Relaxed point defects in TlCl (Pm-3m)

Each is one defect in a periodic cell, named by the atoms that it adds and removes. Nearby atoms may have rearranged, and its site needn't be the most stable one. Unless it was free, the lattice is the bulk crystal's, which may come from another functional.

One Cl vacancy (Cl26Tl27, charge +1), relaxed in r2SCAN+rVV10:
53
Lattice="11.3806 0 0 0 11.3806 0 0 0 11.3806" pbc="T T T"
Tl 7.593 0.02 0.016
Tl 7.566 3.777 0.015
Tl 0.021 7.594 0.016
Tl 3.778 7.575 0.017
Tl 7.588 7.588 0.002
Cl 5.616 1.894 1.89
Cl 9.564 1.898 1.889
Cl 1.899 5.616 1.888
Cl 5.698 5.695 1.891
Cl 9.481 5.695 1.889
Cl 5.7 9.478 1.886
Cl 9.48 9.478 1.887
Cl 1.899 9.56 1.888
Tl 7.574 0.016 3.774
Tl 7.599 3.775 3.773
Tl 3.869 3.862 3.842
Tl 0.018 7.594 3.775
Tl 3.777 7.589 3.774
Tl 7.589 7.585 3.782
Tl 11.331 3.86 3.857
Tl 3.849 11.316 3.868
Tl 11.303 11.324 3.856
Cl 1.899 1.896 5.593
Cl 5.696 1.895 5.687
Cl 9.484 1.898 5.685
Cl 1.899 5.695 5.683
Cl 5.679 5.679 5.674
Cl 9.502 5.677 5.67
Cl 1.899 9.479 5.69
Cl 5.683 9.494 5.67
Cl 9.497 9.498 5.677
Tl 0.02 0.016 7.583
Tl 3.779 0.019 7.598
Tl 7.589 0.007 7.586
Tl 0.016 3.774 7.592
Tl 3.774 3.776 7.567
Tl 7.587 3.785 7.583
Tl 0.008 7.585 7.584
Tl 3.786 7.589 7.586
Tl 7.589 7.589 7.588
Cl 5.694 1.897 9.474
Cl 9.482 1.898 9.471
Cl 1.902 5.693 9.471
Cl 5.677 5.67 9.488
Cl 9.496 5.678 9.489
Cl 1.9 9.48 9.476
Cl 5.679 9.497 9.49
Cl 9.503 9.497 9.488
Cl 1.901 1.895 9.555
Tl 3.84 3.846 11.296
Tl 11.298 3.866 11.321
Tl 3.861 11.307 11.329
Tl 11.32 11.322 11.31

One Cl vacancy (Cl26Tl27, charge -1), relaxed in r2SCAN+rVV10:
53
Lattice="11.3806 0 0 0 11.3806 0 0 0 11.3806" pbc="T T T"
Tl 3.795 7.566 -0.001
Tl 0.102 0.088 0.064
Tl 3.716 0.073 0.081
Tl 0.049 3.74 0.074
Tl 3.693 3.68 0.062
Cl 5.736 1.892 1.891
Cl 9.444 1.9 1.891
Cl 1.897 5.736 1.891
Cl 5.67 5.668 1.891
Cl 9.507 5.668 1.896
Cl 1.902 9.441 1.889
Cl 5.673 9.505 1.881
Cl 9.51 9.507 1.889
Tl 0.059 0.085 3.735
Tl 3.717 0.067 3.725
Tl 0.095 3.711 3.715
Tl 3.716 3.724 3.721
Tl 7.589 3.793 3.789
Tl 0 7.594 3.789
Tl 3.797 7.587 3.798
Tl 7.588 7.586 3.795
Tl 7.579 11.376 3.794
Cl 1.899 1.895 5.734
Cl 5.683 1.893 5.674
Cl 9.502 1.905 5.665
Cl 1.893 5.678 5.666
Cl 5.712 5.708 5.694
Cl 9.485 5.694 5.681
Cl 1.9 9.492 5.676
Cl 5.706 9.471 5.696
Cl 9.473 9.469 5.691
Tl 3.802 3.805 7.584
Tl 7.588 3.803 7.582
Tl 11.377 3.796 7.585
Tl 3.805 7.588 7.585
Tl 7.588 7.589 7.585
Tl 11.371 7.586 7.583
Tl 3.799 11.377 7.589
Tl 7.589 11.371 7.583
Tl 11.372 11.371 7.589
Cl 1.899 1.896 9.414
Cl 5.681 1.889 9.49
Cl 9.494 1.898 9.486
Cl 1.897 5.682 9.486
Cl 5.714 5.712 9.463
Cl 9.468 5.706 9.457
Cl 1.906 9.494 9.493
Cl 5.696 9.48 9.478
Cl 9.467 9.465 9.467
Tl 7.601 0.001 11.379
Tl 7.565 3.8 11.374
Tl 7.59 7.59 11.369
Tl 11.377 7.598 11.375

One Tl vacancy (Cl27Tl26, charge -1), relaxed in r2SCAN+rVV10:
53
Lattice="11.3806 0 0 0 11.3806 0 0 0 11.3806" pbc="T T T"
Tl 11.368 3.626 0.001
Tl 3.783 3.793 0.002
Tl 3.792 7.587 0
Tl 3.599 11.379 -0.001
Cl 1.917 1.918 1.918
Cl 5.688 1.894 1.893
Cl 9.462 1.913 1.912
Cl 1.897 5.689 1.893
Cl 5.689 5.688 1.885
Cl 9.483 5.685 1.893
Cl 1.918 9.458 1.917
Cl 5.691 9.482 1.893
Cl 9.458 9.458 1.916
Tl 11.372 -0.001 3.619
Tl 3.787 0 3.793
Tl 0.001 3.793 3.791
Tl 3.791 3.79 3.793
Tl 7.589 3.783 3.784
Tl 0.009 7.586 3.788
Tl 3.801 7.586 3.788
Tl 7.598 7.583 3.789
Tl 7.583 11.375 3.789
Cl 1.897 1.893 5.686
Cl 5.689 1.886 5.687
Cl 9.485 1.895 5.684
Cl 1.89 5.689 5.686
Cl 5.688 5.689 5.687
Cl 9.493 5.687 5.688
Cl 1.896 9.481 5.687
Cl 5.69 9.489 5.687
Cl 9.483 9.481 5.686
Tl 3.808 0.004 7.59
Tl 3.79 3.793 7.588
Tl 7.587 3.784 7.584
Tl 11.378 3.793 7.587
Tl -0.001 7.589 7.585
Tl 3.79 7.591 7.587
Tl 7.589 7.581 7.586
Tl 7.606 11.372 7.584
Tl 0.012 0.004 7.766
Cl 1.919 1.918 9.458
Cl 5.689 1.893 9.48
Cl 9.458 1.918 9.455
Cl 1.896 5.689 9.481
Cl 5.69 5.688 9.49
Cl 9.484 5.686 9.481
Cl 1.913 9.462 9.462
Cl 5.69 9.482 9.481
Cl 9.459 9.458 9.454
Tl 7.58 3.783 11.377
Tl 7.589 7.581 11.378
Tl 11.378 7.768 11.377
Tl 7.732 11.372 11.379

One interstitial Cl atom (Cl28Tl27, charge +1), relaxed in r2SCAN+rVV10:
55
Lattice="11.3806 0 0 0 11.3806 0 0 0 11.3806" pbc="T T T"
Tl 3.753 0.152 0.033
Tl 7.661 7.659 0.047
Tl 11.33 11.368 0.05
Tl 7.961 3.713 0.051
Tl 0.152 3.805 0.094
Tl 11.361 7.614 0.073
Tl 3.708 7.95 0.09
Tl 7.57 11.363 0.107
Cl 3.053 3.053 0.724
Cl 5.532 5.527 1.556
Cl 9.435 5.699 1.945
Cl 5.689 9.431 1.947
Cl 9.434 9.45 1.897
Cl 5.801 1.735 2.048
Cl 9.436 1.851 1.951
Cl 1.74 5.797 2.043
Cl 1.84 9.433 1.96
Cl 1.483 1.484 2.347
Tl 3.753 3.701 3.626
Tl 7.566 3.726 3.769
Tl 3.697 7.526 3.812
Tl 7.515 7.553 3.836
Tl 3.768 11.284 3.848
Tl 11.315 3.711 3.9
Tl 11.293 7.476 3.856
Tl 7.533 11.332 3.886
Tl 11.197 11.125 4.003
Cl 5.638 5.63 5.582
Cl 5.688 1.839 5.734
Cl 9.436 1.881 5.732
Cl 1.837 5.692 5.738
Cl 1.901 9.428 5.741
Cl 1.827 1.827 5.751
Cl 9.417 5.678 5.756
Cl 5.683 9.414 5.751
Cl 9.321 9.34 5.855
Tl 3.696 3.701 7.21
Tl 7.65 3.744 7.469
Tl 3.766 7.653 7.51
Tl 7.633 7.616 7.569
Tl 11.361 7.556 7.635
Tl 3.696 11.355 7.602
Tl 11.359 3.722 7.654
Tl 7.511 11.346 7.67
Tl 11.298 11.326 7.666
Cl 5.847 5.827 9.325
Cl 1.749 1.736 9.365
Cl 9.436 1.855 9.474
Cl 9.59 5.658 9.538
Cl 1.854 9.437 9.488
Cl 9.428 9.438 9.504
Cl 5.641 9.582 9.54
Cl 5.538 2.232 9.631
Cl 2.226 5.541 9.635
Tl 4.422 4.423 10.731

One interstitial Cl atom (Cl28Tl27, charge -1), relaxed in r2SCAN+rVV10:
55
Lattice="11.3806 0 0 0 11.3806 0 0 0 11.3806" pbc="T T T"
Tl 7.566 0.056 0.001
Tl 0.049 3.486 0.003
Tl 7.559 3.835 -0.001
Tl 3.806 7.325 -0.001
Tl 7.595 7.609 0.001
Tl 11.002 10.708 0.009
Tl 4.057 10.851 0.004
Cl 5.726 5.658 1.848
Cl 5.675 1.858 1.875
Cl 9.501 1.854 1.863
Cl 9.45 5.646 1.865
Cl 1.897 5.79 1.894
Cl 1.906 9.412 1.938
Cl 5.797 9.372 2.031
Cl 9.335 9.346 2.1
Cl 1.968 2.432 2.56
Tl 0.049 0.157 3.729
Tl 3.731 0.136 3.763
Tl 7.613 3.737 3.776
Tl 7.588 7.529 3.831
Tl 3.8 7.692 3.809
Tl 11.377 7.711 3.819
Tl 7.574 11.346 3.834
Tl 3.946 4.026 3.876
Tl 11.312 4.005 3.879
Cl 1.834 1.724 5.689
Cl 5.664 1.906 5.697
Cl 9.473 1.895 5.69
Cl 1.897 5.723 5.688
Cl 5.827 5.802 5.678
Cl 9.395 5.779 5.693
Cl 1.898 9.459 5.689
Cl 5.684 9.563 5.688
Cl 9.507 9.573 5.693
Tl 11.296 3.965 7.489
Tl 3.936 4.089 7.497
Tl 7.589 11.341 7.548
Tl 3.752 0.168 7.615
Tl 7.597 3.734 7.606
Tl 7.582 7.528 7.556
Tl 3.796 7.737 7.573
Tl 11.37 7.668 7.565
Tl 0.067 0.112 7.66
Cl 1.995 2.447 8.79
Cl 9.343 9.351 9.286
Cl 5.796 9.378 9.359
Cl 5.676 1.854 9.508
Cl 9.515 1.85 9.512
Cl 9.455 5.643 9.514
Cl 5.732 5.658 9.539
Cl 1.896 5.786 9.488
Cl 1.908 9.41 9.45
Cl 1.751 1.027 11.359
Tl 3.653 3.466 11.37
Tl 11.375 7.286 11.376

One interstitial Tl atom (Cl27Tl28, charge +3), relaxed in r2SCAN+rVV10:
55
Lattice="11.3806 0 0 0 11.3806 0 0 0 11.3806" pbc="T T T"
Tl 3.833 3.847 0.004
Tl 7.609 4.096 0.002
Tl 11.379 7.426 0.005
Tl 4.612 11.141 0.049
Tl 10.549 11.124 0.023
Cl 5.637 1.842 1.839
Cl 9.563 1.829 1.832
Cl 1.914 1.931 1.912
Cl 1.892 5.702 1.914
Cl 5.693 5.704 1.9
Cl 9.475 5.699 1.899
Cl 1.899 9.491 1.905
Cl 5.736 9.538 1.872
Cl 9.447 9.513 1.854
Tl 3.767 3.847 3.835
Tl 7.539 3.774 3.797
Tl 11.32 3.854 3.816
Tl 7.587 7.539 3.828
Tl 3.796 7.574 3.824
Tl 11.375 7.584 3.83
Tl 0.032 0.024 3.89
Tl 3.817 0.014 3.906
Tl 7.623 0.005 3.856
Cl 1.893 1.918 5.688
Cl 5.689 1.913 5.691
Cl 9.476 1.913 5.686
Cl 1.897 5.708 5.689
Cl 5.743 5.693 5.692
Cl 9.428 5.688 5.689
Cl 1.899 9.472 5.69
Cl 5.703 9.49 5.693
Cl 9.474 9.488 5.692
Tl 3.761 0.036 7.498
Tl 7.553 0 7.491
Tl 11.347 0.017 7.485
Tl 11.367 3.849 7.534
Tl 7.588 3.78 7.584
Tl 3.81 3.88 7.556
Tl 7.633 7.546 7.565
Tl 0.037 7.577 7.559
Tl 3.845 7.601 7.554
Cl 1.89 1.941 9.46
Cl 5.6 1.85 9.538
Cl 9.566 1.853 9.527
Cl 1.896 5.704 9.47
Cl 5.696 5.707 9.48
Cl 9.482 5.705 9.481
Cl 1.873 9.491 9.471
Cl 5.7 9.545 9.539
Cl 9.428 9.547 9.535
Tl 7.584 0.563 11.309
Tl 1.888 0.106 11.366
Tl -0.001 3.836 11.374
Tl 3.743 7.438 11.378
Tl 7.556 7.675 11.379

One interstitial Tl atom (Cl27Tl28, charge +1), loosely relaxed in r2SCAN+rVV10:
55
Lattice="11.3806 0 0 0 11.3806 0 0 0 11.3806" pbc="T T T"
Tl 3.785 3.776 0.001
Tl 0.042 7.462 0.005
Tl 3.772 7.481 0.007
Tl 1.857 0.149 0.13
Tl 7.58 0.745 0.074
Cl 9.531 1.957 1.941
Cl 1.895 5.713 1.869
Cl 5.681 5.717 1.874
Cl 9.492 5.703 1.884
Cl 5.68 1.983 1.953
Cl 5.759 9.408 1.988
Cl 9.42 9.401 2.005
Cl 1.922 2.15 2.132
Cl 1.903 9.323 2.065
Tl 3.777 0.012 3.849
Tl 11.368 0.035 3.83
Tl 7.611 3.776 3.825
Tl 11.379 3.89 3.846
Tl 7.588 7.505 3.829
Tl 3.809 7.565 3.843
Tl 11.374 7.588 3.841
Tl 7.573 11.338 3.846
Tl 3.843 3.862 3.855
Cl 1.897 1.886 5.702
Cl 5.678 1.889 5.689
Cl 9.494 1.891 5.681
Cl 1.902 5.695 5.692
Cl 5.709 5.673 5.689
Cl 9.462 5.678 5.695
Cl 1.901 9.521 5.707
Cl 5.688 9.512 5.675
Cl 9.489 9.517 5.668
Tl 0.032 0.01 7.541
Tl 7.582 3.773 7.549
Tl 11.373 3.837 7.543
Tl 7.553 7.476 7.506
Tl 11.372 7.562 7.545
Tl 7.592 11.352 7.528
Tl 3.786 0.054 7.56
Tl 3.8 3.882 7.558
Tl 3.766 7.612 7.559
Cl 1.903 2.062 9.324
Cl 9.365 9.336 9.288
Cl 5.763 9.384 9.349
Cl 5.689 1.976 9.427
Cl 9.483 1.979 9.418
Cl 1.873 9.387 9.385
Cl 1.896 5.706 9.5
Cl 5.684 5.707 9.497
Cl 9.494 5.698 9.493
Tl 10.384 11.009 11.243
Tl 4.731 11.086 11.313
Tl 11.366 3.755 11.375
Tl 7.582 4.178 11.37
Tl 7.593 7.765 11.376

One interstitial Tl atom (Cl27Tl28, charge +2, atomic moments summing to 0.8 μB), loosely relaxed in r2SCAN+rVV10:
55
Lattice="11.3806 0 0 0 11.3806 0 0 0 11.3806" pbc="T T T"
Tl 3.837 3.818 0.011
Tl 7.609 4.143 0.006
Tl 0 7.444 0.005
Tl 10.47 11.046 0.042
Tl 4.698 11.083 0.075
Cl 5.692 1.91 1.893
Cl 9.517 1.894 1.886
Cl 1.891 5.709 1.892
Cl 5.684 5.7 1.894
Cl 9.484 5.696 1.896
Cl 1.9 9.453 1.943
Cl 1.923 2.009 1.993
Cl 5.761 9.444 1.97
Cl 9.419 9.422 1.958
Tl 3.768 3.845 3.84
Tl 7.541 3.776 3.813
Tl 11.324 3.858 3.811
Tl 7.584 7.514 3.845
Tl 0.006 7.594 3.833
Tl 3.79 7.574 3.821
Tl 7.627 11.368 3.837
Tl 0.041 0.033 3.865
Tl 3.822 0.015 3.88
Cl 1.895 1.898 5.686
Cl 5.679 1.906 5.69
Cl 9.485 1.903 5.687
Cl 1.896 5.697 5.69
Cl 5.712 5.686 5.694
Cl 9.458 5.681 5.69
Cl 1.901 9.5 5.687
Cl 5.694 9.498 5.696
Cl 9.482 9.495 5.693
Tl 3.757 0.043 7.53
Tl 11.342 0.01 7.515
Tl 11.368 3.845 7.525
Tl 7.548 11.354 7.493
Tl 7.587 3.778 7.57
Tl 3.809 3.892 7.558
Tl 7.626 7.521 7.555
Tl 0.038 7.575 7.56
Tl 3.832 7.616 7.554
Cl 1.894 2.032 9.369
Cl 1.865 9.444 9.425
Cl 9.392 9.465 9.44
Cl 5.642 1.917 9.479
Cl 9.527 1.92 9.473
Cl 1.896 5.711 9.492
Cl 5.686 5.706 9.486
Cl 9.494 5.702 9.484
Cl 5.723 9.469 9.454
Tl 1.889 0.156 11.348
Tl 7.591 0.64 11.283
Tl 11.379 3.8 11.373
Tl 3.735 7.459 11.373
Tl 7.552 7.723 11.376

Cl in place of one Tl atom (Cl28Tl26, charge -2), relaxed in r2SCAN+rVV10:
54
Lattice="11.3806 0 0 0 11.3806 0 0 0 11.3806" pbc="T T T"
Tl 11.375 8.08 0
Tl 3.288 11.374 0.002
Cl 5.69 1.912 1.908
Cl 1.916 5.691 1.911
Cl 5.691 5.692 1.873
Cl 9.471 5.694 1.908
Cl 5.689 9.469 1.909
Cl 2.032 2.034 2.031
Cl 9.351 2.029 2.021
Cl 2.03 9.347 2.03
Cl 9.348 9.356 2.025
Tl 11.373 0.007 3.291
Tl 3.791 0.005 3.809
Tl 0.001 3.815 3.796
Tl 3.808 3.811 3.801
Tl 7.581 3.797 3.8
Tl 0.006 7.589 3.805
Tl 3.815 7.585 3.804
Tl 7.587 7.571 3.797
Tl 7.565 11.377 3.794
Cl 1.917 1.918 5.687
Cl 5.691 1.879 5.687
Cl 9.47 1.913 5.684
Cl 1.881 5.69 5.685
Cl 5.694 5.692 5.687
Cl 9.505 5.693 5.687
Cl 1.915 9.468 5.688
Cl 5.694 9.503 5.686
Cl 9.469 9.467 5.686
Tl 7.586 0.005 7.567
Tl 0.007 3.797 7.571
Tl 3.814 3.8 7.573
Tl 7.587 3.81 7.572
Tl 3.798 7.572 7.577
Tl 7.572 7.584 7.571
Tl 11.377 7.57 7.58
Tl 3.813 11.376 7.583
Tl 0.004 11.376 8.08
Cl 2.035 2.028 9.344
Cl 9.351 2.03 9.347
Cl 9.351 9.353 9.348
Cl 2.028 9.349 9.35
Cl 5.695 1.914 9.463
Cl 1.914 5.687 9.465
Cl 5.694 5.69 9.499
Cl 9.468 5.692 9.464
Cl 5.692 9.47 9.466
Cl 0.006 0.003 11.379
Tl 8.065 0.005 11.374
Tl 0 3.291 11.375
Tl 3.803 3.794 11.377
Tl 7.578 3.814 11.378
Tl 3.798 7.568 11.379
Tl 7.573 7.587 11.375

Tl in place of one Cl atom (Cl26Tl28, charge +2), relaxed in r2SCAN+rVV10:
54
Lattice="11.3806 0 0 0 11.3806 0 0 0 11.3806" pbc="T T T"
Tl 7.594 0.025 0.019
Tl 7.588 3.773 0.024
Tl 0.028 7.591 0.023
Tl 3.776 7.589 0.017
Tl 7.586 7.584 0
Tl 1.813 1.797 1.939
Cl 5.531 1.893 1.895
Cl 9.784 1.889 1.898
Cl 1.894 5.547 1.898
Cl 5.691 5.693 1.887
Cl 9.485 5.696 1.893
Cl 5.699 9.49 1.889
Cl 9.477 9.477 1.89
Cl 1.887 9.789 1.901
Tl 7.588 0.028 3.763
Tl 7.595 3.773 3.769
Tl 0.021 7.596 3.768
Tl 3.764 7.592 3.762
Tl 7.582 7.581 3.781
Tl 3.942 3.934 3.903
Tl 11.256 3.96 3.933
Tl 3.964 11.236 3.951
Tl 11.196 11.208 3.982
Cl 1.892 1.89 5.423
Cl 5.696 1.909 5.689
Cl 9.479 1.908 5.693
Cl 1.904 5.698 5.686
Cl 5.675 5.679 5.67
Cl 9.494 5.685 5.68
Cl 1.904 9.477 5.696
Cl 5.698 9.486 5.684
Cl 9.464 9.474 5.709
Tl 0.027 0.027 7.586
Tl 3.774 0.025 7.584
Tl 7.585 0.016 7.585
Tl 0.022 3.772 7.585
Tl 3.768 3.77 7.575
Tl 7.584 3.797 7.586
Tl 0.01 7.583 7.586
Tl 3.799 7.585 7.586
Tl 7.584 7.579 7.588
Cl 5.695 1.905 9.483
Cl 9.482 1.907 9.469
Cl 1.906 5.699 9.477
Cl 5.673 5.667 9.502
Cl 9.495 5.686 9.493
Cl 1.903 9.483 9.472
Cl 5.682 9.501 9.491
Cl 9.481 9.477 9.467
Cl 1.891 1.89 9.676
Tl 3.91 3.916 11.247
Tl 11.249 3.947 11.23
Tl 11.217 11.222 11.194
Tl 3.941 11.258 11.24

Tl in place of one Cl atom (Cl26Tl28, charge -2, atomic moments summing to 0.9 μB), relaxed in r2SCAN+rVV10:
54
Lattice="11.3806 0 0 0 11.3806 0 0 0 11.3806" pbc="T T T"
Tl 3.759 0.026 0.027
Tl 3.777 7.575 0.02
Tl 7.582 11.375 0.008
Tl 1.881 1.896 1.894
Cl 5.784 1.906 1.895
Cl 9.364 1.886 1.899
Cl 5.682 5.694 1.898
Cl 9.475 5.686 1.91
Cl 1.893 5.793 1.898
Cl 1.872 9.377 1.896
Cl 5.667 9.491 1.88
Cl 9.462 9.478 1.896
Tl 0.058 0.013 3.796
Tl 3.721 0.068 3.796
Tl 3.744 3.73 3.803
Tl 7.549 3.796 3.783
Tl 11.377 3.76 3.753
Tl 3.808 7.629 3.822
Tl 7.577 7.58 3.822
Tl 11.361 7.589 3.779
Tl 7.537 11.347 3.813
Cl 5.697 1.916 5.709
Cl 9.464 1.892 5.693
Cl 1.882 5.697 5.691
Cl 5.718 5.737 5.723
Cl 9.433 5.726 5.72
Cl 5.749 9.411 5.744
Cl 9.424 9.443 5.72
Cl 1.864 9.462 5.71
Cl 1.883 1.894 5.841
Tl 3.79 11.371 7.527
Tl 3.802 3.825 7.586
Tl 7.572 3.825 7.579
Tl 11.347 3.805 7.638
Tl 3.812 7.593 7.602
Tl 7.581 7.588 7.587
Tl 11.344 7.582 7.576
Tl 11.333 11.35 7.584
Tl 7.568 11.356 7.593
Cl 1.88 1.899 9.328
Cl 9.395 5.763 9.429
Cl 5.685 1.901 9.482
Cl 9.448 1.877 9.465
Cl 1.902 5.71 9.466
Cl 5.721 5.732 9.452
Cl 5.713 9.445 9.451
Cl 9.427 9.437 9.453
Cl 1.883 9.476 9.482
Tl 0.007 0.06 11.37
Tl 0.058 3.726 11.367
Tl 3.727 3.77 11.377
Tl 7.626 3.824 11.361
Tl 11.327 7.54 11.355
Tl 7.559 7.592 11.358

Tl in place of one Cl atom (Cl26Tl28, charge -4), loosely relaxed in r2SCAN+rVV10:
54
Lattice="11.3806 0 0 0 11.3806 0 0 0 11.3806" pbc="T T T"
Tl 0.069 3.685 0.024
Tl 3.62 0.129 0.084
Tl 11.363 0.093 0.104
Tl 3.675 3.78 0.084
Tl 1.891 1.899 1.899
Cl 5.852 1.928 1.904
Cl 9.29 1.865 1.885
Cl 5.722 5.747 1.884
Cl 9.467 5.677 1.884
Cl 1.927 5.869 1.9
Cl 1.842 9.306 1.898
Cl 9.422 9.428 1.903
Cl 5.683 9.484 1.915
Tl 0.062 0.028 3.69
Tl 0.173 3.664 3.701
Tl 3.789 3.686 3.684
Tl 3.666 0.08 3.78
Tl 7.608 3.814 3.819
Tl 11.34 7.478 3.831
Tl 3.806 7.61 3.811
Tl 7.553 7.602 3.824
Tl 7.567 11.35 3.825
Cl 5.717 1.885 5.734
Cl 9.446 1.872 5.693
Cl 1.946 5.732 5.727
Cl 1.867 9.449 5.728
Cl 9.414 9.424 5.748
Cl 5.725 5.763 5.76
Cl 9.36 5.771 5.752
Cl 5.75 9.417 5.757
Cl 1.906 1.897 5.871
Tl 11.326 3.838 7.463
Tl 3.801 3.807 7.6
Tl 7.549 3.826 7.599
Tl 3.809 7.566 7.573
Tl 7.58 7.586 7.587
Tl 11.317 7.607 7.602
Tl 7.601 11.342 7.578
Tl 11.343 11.367 7.578
Tl 3.816 11.328 7.701
Cl 1.869 1.899 9.303
Cl 9.434 1.897 9.436
Cl 9.413 5.749 9.425
Cl 5.75 5.758 9.416
Cl 5.787 9.391 9.409
Cl 9.421 9.422 9.422
Cl 5.711 1.933 9.462
Cl 1.874 5.727 9.453
Cl 1.819 9.451 9.46
Tl 7.597 7.575 11.345
Tl 3.803 7.675 11.34
Tl 7.582 3.827 11.354
Tl 11.336 7.573 11.366
Tl 7.494 11.358 11.354

Tl in place of one Cl atom (Cl26Tl28, charge +1, atomic moments summing to 0.4 μB), relaxed in r2SCAN+rVV10:
54
Lattice="11.3806 0 0 0 11.3806 0 0 0 11.3806" pbc="T T T"
Tl 7.591 0.039 0.045
Tl 7.607 3.818 0.004
Tl 0.004 7.525 0.01
Tl 3.787 7.548 0.036
Tl 7.591 7.601 0.022
Tl 1.836 1.827 1.91
Cl 5.458 1.894 1.89
Cl 9.814 1.88 1.91
Cl 1.898 5.588 1.906
Cl 5.675 5.673 1.897
Cl 9.508 5.668 1.909
Cl 5.675 9.512 1.874
Cl 9.49 9.497 1.888
Cl 1.88 9.684 1.868
Tl 7.599 3.757 3.74
Tl 0.01 7.626 3.748
Tl 7.586 7.576 3.756
Tl 3.792 7.651 3.774
Tl 7.537 11.364 3.786
Tl 3.875 3.909 3.922
Tl 3.808 11.351 3.932
Tl 11.329 3.912 3.957
Tl 11.288 11.295 3.962
Cl 5.706 5.696 5.632
Cl 9.478 5.684 5.639
Cl 5.707 1.918 5.69
Cl 9.472 1.915 5.692
Cl 1.909 5.74 5.707
Cl 1.902 9.461 5.714
Cl 5.742 9.456 5.672
Cl 9.419 9.45 5.688
Cl 1.895 1.922 5.788
Tl 0.021 0.017 7.559
Tl 3.805 0.012 7.556
Tl 7.597 0.012 7.59
Tl -0.001 3.793 7.631
Tl 3.785 3.79 7.589
Tl 7.579 3.797 7.578
Tl 3.801 7.589 7.589
Tl 7.583 7.58 7.585
Tl 11.378 7.588 7.58
Cl 1.904 1.883 9.376
Cl 1.906 9.452 9.445
Cl 5.707 1.901 9.482
Cl 9.472 1.898 9.472
Cl 1.911 5.721 9.459
Cl 5.725 5.698 9.522
Cl 9.44 5.721 9.495
Cl 5.712 9.504 9.522
Cl 9.446 9.461 9.493
Tl 3.836 3.835 11.248
Tl 11.292 11.249 11.183
Tl 3.872 11.277 11.228
Tl 11.367 3.826 11.267

Tl in place of one Cl atom (Cl26Tl28, charge -1, atomic moments summing to 1.3 μB), relaxed in r2SCAN+rVV10:
54
Lattice="11.3806 0 0 0 11.3806 0 0 0 11.3806" pbc="T T T"
Tl 7.579 0.006 0.011
Tl 3.797 3.782 0.005
Tl 3.763 7.577 0.021
Tl 1.882 1.895 1.895
Cl 5.768 1.902 1.902
Cl 9.378 1.891 1.893
Cl 5.682 5.695 1.898
Cl 9.474 5.686 1.889
Cl 1.887 5.78 1.892
Cl 1.875 9.391 1.903
Cl 5.67 9.488 1.903
Cl 9.466 9.479 1.895
Tl 3.779 0.011 3.789
Tl 11.365 0.001 3.79
Tl 3.76 3.805 3.796
Tl 7.552 3.786 3.783
Tl 11.351 3.785 3.79
Tl 3.798 7.596 3.825
Tl 7.585 7.576 3.813
Tl 11.372 7.588 3.778
Tl 7.573 11.36 3.815
Cl 5.681 1.898 5.695
Cl 9.469 1.89 5.689
Cl 1.885 5.689 5.689
Cl 5.709 5.726 5.725
Cl 9.429 5.729 5.725
Cl 5.711 9.449 5.719
Cl 1.883 9.479 5.695
Cl 9.433 9.451 5.723
Cl 1.886 1.892 5.784
Tl 3.771 0.007 7.576
Tl 3.793 3.814 7.589
Tl 7.578 3.814 7.573
Tl 11.367 3.789 7.586
Tl 3.804 7.597 7.61
Tl 7.582 7.587 7.586
Tl 11.354 7.578 7.568
Tl 7.562 11.364 7.601
Tl 11.342 11.36 7.584
Cl 1.878 1.901 9.387
Cl 5.716 9.442 9.446
Cl 9.435 9.447 9.45
Cl 5.677 1.902 9.484
Cl 9.467 1.895 9.479
Cl 1.885 5.694 9.479
Cl 5.711 5.722 9.45
Cl 9.434 5.725 9.453
Cl 1.877 9.483 9.486
Tl 0.005 3.782 11.371
Tl 7.59 3.811 11.359
Tl 7.552 7.597 11.364
Tl 11.336 7.575 11.352
Tl 3.779 11.379 11.371
Tl 11.374 11.368 11.378

Tl in place of one Cl atom (Cl26Tl28, charge -3, atomic moments summing to 0.5 μB), loosely relaxed in r2SCAN+rVV10:
54
Lattice="11.3806 0 0 0 11.3806 0 0 0 11.3806" pbc="T T T"
Tl 3.719 0.06 0.05
Tl 3.784 7.536 0
Tl 0 0.076 0.076
Tl 3.707 3.776 0.085
Tl 1.885 1.897 1.895
Cl 5.827 1.903 1.902
Cl 9.321 1.891 1.892
Cl 5.706 5.719 1.9
Cl 9.469 5.694 1.903
Cl 1.887 5.837 1.892
Cl 1.876 9.33 1.903
Cl 5.678 9.481 1.889
Cl 9.436 9.453 1.895
Tl 0.073 0.004 3.708
Tl 0.033 3.722 3.728
Tl 3.753 3.713 3.712
Tl 3.704 0.085 3.784
Tl 7.519 3.803 3.802
Tl 3.809 7.585 3.838
Tl 7.575 7.583 3.83
Tl 11.353 7.631 3.799
Tl 7.582 11.346 3.829
Cl 5.707 1.902 5.718
Cl 9.463 1.905 5.699
Cl 1.866 5.697 5.695
Cl 9.437 5.721 5.721
Cl 5.743 9.418 5.748
Cl 1.882 9.452 5.721
Cl 1.883 1.896 5.836
Cl 5.739 5.756 5.755
Cl 9.403 9.421 5.757
Tl 3.785 11.378 7.528
Tl 3.81 3.837 7.585
Tl 7.576 3.83 7.582
Tl 11.353 3.799 7.637
Tl 3.819 7.598 7.599
Tl 7.58 7.588 7.588
Tl 11.339 7.578 7.578
Tl 7.563 11.349 7.593
Tl 11.323 11.34 7.584
Cl 1.881 1.899 9.331
Cl 5.741 5.751 9.419
Cl 9.403 5.757 9.427
Cl 9.405 9.417 9.418
Cl 5.685 1.888 9.477
Cl 9.435 1.894 9.455
Cl 1.886 5.721 9.454
Cl 1.894 9.474 9.477
Cl 5.706 9.451 9.452
Tl 7.581 3.826 11.345
Tl 7.563 7.591 11.349
Tl 11.325 7.585 11.34
Tl 0.078 3.707 11.378
Tl 7.621 11.368 11.372
